Relaxed point defects in La2WN3 (C2/m)

Each is one defect in a periodic cell, named by the atoms that it adds and removes. Nearby atoms may have rearranged, and its site needn't be the most stable one. Unless it was free, the lattice is the bulk crystal's, which may come from another functional.

One N vacancy (La24N35W12, net moment 0.8 μB), relaxed in r2SCAN:
71
Lattice="4.9543 -5.9724 6.8992 4.9543 5.9724 6.8992 -13.6774 23.8897 0.0149" pbc="T T T"
N -9.198 17.917 1.263
W -7.177 13.94 1.359
N -0.32 1.938 1.615
N -7.224 15.925 1.582
N -5.283 13.932 2.286
La -2.75 5.972 2.992
La -2.775 9.923 3.015
La -9.584 19.919 2.998
La 0.873 5.972 3.921
La -5.925 11.945 3.928
La -5.971 15.937 3.919
La 0.837 2.094 3.977
N -3.434 7.963 4.631
N -3.452 11.945 4.637
N -10.289 21.922 4.635
N -10.289 25.858 4.635
N -1.497 5.972 5.342
N -1.493 9.954 5.331
N -8.342 19.913 5.345
N -8.306 23.89 5.348
N 0.502 3.972 5.646
W -1.556 7.96 5.558
N 0.502 7.973 5.646
W -1.511 11.945 5.557
W -8.37 17.917 5.57
N -6.361 17.917 5.65
W -8.362 21.898 5.574
W -8.362 25.881 5.574
N -6.341 13.967 5.72
N -6.341 21.868 5.72
La 2.927 0 6.321
La 2.927 3.945 6.312
La 2.927 8 6.312
La -3.898 9.96 6.357
La -3.898 13.93 6.357
La -3.917 17.917 6.353
La 0.116 5.972 7.445
La -6.685 15.868 7.442
La -6.685 19.967 7.442
La 0.143 9.951 7.477
La 0.143 13.939 7.477
La -6.686 23.89 7.48
N 2.599 2.04 8.147
N 2.551 5.972 8.087
N 2.599 9.905 8.147
W 4.43 5.972 8.208
N -4.272 15.944 8.159
N -4.272 19.89 8.159
W 4.611 -1.985 8.259
W 4.611 1.985 8.259
W -2.234 11.945 8.251
W -2.222 15.922 8.258
N 4.565 0 8.455
N 4.634 4.034 8.514
N -2.27 13.937 8.481
N -2.267 17.917 8.487
N 6.516 -1.996 9.178
N 6.516 1.996 9.178
N -0.319 11.945 9.18
N -0.328 15.93 9.185
La 2.18 7.994 9.915
La -4.469 17.917 9.931
La -4.63 21.888 9.898
La -1.016 13.926 10.818
La 5.792 3.879 10.876
N 1.521 9.954 11.531
N -5.311 23.89 11.54
N 3.461 7.963 12.231
N -3.388 21.894 12.244
N 5.447 5.972 12.544
W 3.399 9.957 12.458
